Relaxed surfaces of LaNi2Sn2 (P4/nmm)

Miller indices refer to the conventional cell with roughly a = 4.5 Å, c = 10.2 Å. A slab's termination, or an adsorbate's site, needn't be the most stable one. Unless it was free, the lattice is the bulk crystal's, which may come from another functional.

A (100) slab (4 La, 8 Ni and 8 Sn atoms), relaxed in RPBE with the first 10 atoms held:
20
Lattice="4.5395 0 0 0 10.3338 0 0 0 22.4493" pbc="T T F"
Ni 1.135 0 10.09
La 3.405 2.468 10.09
Sn 1.135 5.167 10.09
Ni 3.405 6.48 10.09
Sn 3.405 9.052 10.09
Ni 3.405 0 12.36
Sn 1.135 1.282 12.36
Ni 1.135 3.854 12.36
Sn 3.405 5.167 12.36
La 1.135 7.866 12.36
Sn 1.135 1.269 7.694
Sn 3.405 5.192 7.653
Ni 1.135 3.866 7.905
La 1.135 7.859 8.011
Ni 3.405 0.193 8.094
La 3.405 2.475 14.439
Ni 1.135 10.141 14.355
Ni 3.405 6.468 14.545
Sn 1.135 5.142 14.797
Sn 3.405 9.064 14.755

A (100) slab (4 La, 8 Ni and 8 Sn atoms), relaxed in RPBE with the first 10 atoms held:
20
Lattice="4.5395 0 0 0 10.3338 0 0 0 22.4493" pbc="T T F"
Sn 1.135 1.269 6.444
Sn 3.405 5.192 6.403
Ni 1.135 3.866 6.655
Ni 3.405 0.193 6.844
La 1.135 7.859 6.761
Ni 1.135 0 8.84
La 3.405 2.468 8.84
Sn 1.135 5.167 8.84
Ni 3.405 6.48 8.84
Sn 3.405 9.052 8.84
Sn 1.135 1.35 10.981
Ni 3.405 0.037 11.237
Ni 1.135 3.889 11.202
Sn 3.405 5.198 11.151
La 1.135 7.898 11.265
Ni 1.135 10.227 13.035
La 3.405 2.454 13.168
Ni 3.405 6.531 13.34
Sn 1.135 5.172 13.602
Sn 3.405 9.139 13.595

A (100) slab with C added as an adsorbate (1 C, 8 La, 16 Ni and 16 Sn atoms), relaxed in RPBE with the first 20 atoms held:
41
Lattice="9.079 0 0 0 10.3338 0 0 0 22.4493" pbc="T T F"
Sn 1.135 1.269 6.444
Sn 5.674 1.269 6.444
Sn 3.405 5.192 6.403
Sn 7.944 5.192 6.403
Ni 1.135 3.866 6.655
Ni 5.674 3.866 6.655
Ni 3.405 0.193 6.844
Ni 7.944 0.193 6.844
La 1.135 7.859 6.761
La 5.674 7.859 6.761
Ni 1.135 0 8.84
Ni 5.674 0 8.84
La 3.405 2.468 8.84
La 7.944 2.468 8.84
Sn 1.135 5.167 8.84
Sn 5.674 5.167 8.84
Ni 3.405 6.48 8.84
Ni 7.944 6.48 8.84
Sn 3.405 9.052 8.84
Sn 7.944 9.052 8.84
Sn 1.135 1.333 11.025
Sn 5.674 1.333 11.025
Ni 7.944 0.097 11.072
Sn 3.405 5.23 11.104
Sn 7.944 5.193 11.139
Ni 1.137 3.881 11.215
Ni 5.672 3.881 11.215
La 1.114 7.894 11.252
La 5.695 7.894 11.252
Ni 3.405 10.296 11.305
Ni 1.53 10.189 13.131
Ni 5.279 10.189 13.131
C 3.405 0.168 13.177
La 7.944 2.466 13.175
La 3.405 2.708 13.24
Ni 7.944 6.69 13.239
Ni 3.405 6.123 13.446
Sn 7.944 9.301 13.461
Sn 0.989 5.208 13.638
Sn 5.82 5.208 13.638
Sn 3.405 8.486 14.255

A (100) slab with C added as an adsorbate (1 C, 8 La, 16 Ni and 16 Sn atoms), relaxed in RPBE with the first 20 atoms held:
41
Lattice="9.079 0 0 0 10.3338 0 0 0 22.4493" pbc="T T F"
Sn 1.135 1.269 6.444
Sn 5.674 1.269 6.444
Sn 3.405 5.192 6.403
Sn 7.944 5.192 6.403
Ni 1.135 3.866 6.655
Ni 5.674 3.866 6.655
Ni 3.405 0.193 6.844
Ni 7.944 0.193 6.844
La 1.135 7.859 6.761
La 5.674 7.859 6.761
Ni 1.135 0 8.84
Ni 5.674 0 8.84
La 3.405 2.468 8.84
La 7.944 2.468 8.84
Sn 1.135 5.167 8.84
Sn 5.674 5.167 8.84
Ni 3.405 6.48 8.84
Ni 7.944 6.48 8.84
Sn 3.405 9.052 8.84
Sn 7.944 9.052 8.84
Sn 5.674 1.464 10.886
Ni 3.51 0.028 11.135
Ni 7.839 0.028 11.135
La 5.674 7.865 11.13
Sn 1.135 1.19 11.154
Ni 1.135 3.781 11.181
Ni 5.674 4.002 11.232
Sn 3.366 5.22 11.2
Sn 7.983 5.22 11.2
La 1.135 7.977 11.15
Ni 5.674 0.058 12.972
La 3.594 2.426 13.156
La 7.755 2.426 13.156
Ni 2.944 6.602 13.417
Ni 8.405 6.602 13.417
Sn 3.508 9.22 13.53
Sn 7.841 9.22 13.53
Sn 5.674 5.392 13.583
C 1.135 6.709 13.744
Sn 1.135 4.509 13.855
Ni 1.135 8.465 14.058

A (100) slab with C added as an adsorbate (1 C, 8 La, 16 Ni and 16 Sn atoms), relaxed in RPBE with the first 20 atoms held:
41
Lattice="9.079 0 0 0 10.3338 0 0 0 22.4493" pbc="T T F"
Sn 1.135 1.269 6.444
Sn 5.674 1.269 6.444
Sn 3.405 5.192 6.403
Sn 7.944 5.192 6.403
Ni 1.135 3.866 6.655
Ni 5.674 3.866 6.655
Ni 3.405 0.193 6.844
Ni 7.944 0.193 6.844
La 1.135 7.859 6.761
La 5.674 7.859 6.761
Ni 1.135 0 8.84
Ni 5.674 0 8.84
La 3.405 2.468 8.84
La 7.944 2.468 8.84
Sn 1.135 5.167 8.84
Sn 5.674 5.167 8.84
Ni 3.405 6.48 8.84
Ni 7.944 6.48 8.84
Sn 3.405 9.052 8.84
Sn 7.944 9.052 8.84
Sn 5.639 1.408 10.965
La 1.146 7.836 11.034
Ni 7.965 0.109 11.08
Sn 1.252 1.235 11.144
Sn 7.962 5.191 11.139
Ni 1.178 3.84 11.217
Ni 5.67 3.943 11.233
Sn 3.429 5.279 11.194
La 5.7 7.993 11.305
Ni 3.555 10.165 11.35
C 3.167 8.723 12.47
Ni 6.24 0.165 13.056
La 7.938 2.519 13.171
La 3.495 2.624 13.218
Ni 8.032 6.635 13.246
Ni 3.431 7.051 13.183
Ni 1.803 9.918 13.173
Sn 1.217 5.295 13.543
Sn 8.379 9.225 13.515
Sn 5.701 5.341 13.606
Sn 4.21 9.645 14.335

A (100) slab (8 La, 16 Ni and 16 Sn atoms), relaxed in RPBE with the first 20 atoms held:
40
Lattice="9.079 0 0 0 10.3338 0 0 0 22.4493" pbc="T T F"
Sn 1.135 1.269 6.444
Sn 5.674 1.269 6.444
Sn 3.405 5.192 6.403
Sn 7.944 5.192 6.403
Ni 1.135 3.866 6.655
Ni 5.674 3.866 6.655
Ni 3.405 0.193 6.844
Ni 7.944 0.193 6.844
La 1.135 7.859 6.761
La 5.674 7.859 6.761
Ni 1.135 0 8.84
Ni 5.674 0 8.84
La 3.405 2.468 8.84
La 7.944 2.468 8.84
Sn 1.135 5.167 8.84
Sn 5.674 5.167 8.84
Ni 3.405 6.48 8.84
Ni 7.944 6.48 8.84
Sn 3.405 9.052 8.84
Sn 7.944 9.052 8.84
Sn 1.132 1.344 10.981
Sn 5.677 1.344 10.981
Sn 3.405 5.189 11.148
Ni 3.405 0.039 11.231
Ni 7.944 0.031 11.24
Ni 1.134 3.885 11.198
Ni 5.675 3.885 11.198
Sn 7.944 5.192 11.152
La 1.135 7.886 11.267
La 5.674 7.886 11.267
Ni 1.132 10.222 13.035
Ni 5.677 10.222 13.035
La 3.405 2.441 13.16
La 7.944 2.444 13.162
Ni 3.405 6.528 13.329
Ni 7.944 6.52 13.34
Sn 1.136 5.157 13.602
Sn 5.673 5.157 13.602
Sn 3.405 9.131 13.584
Sn 7.944 9.123 13.59
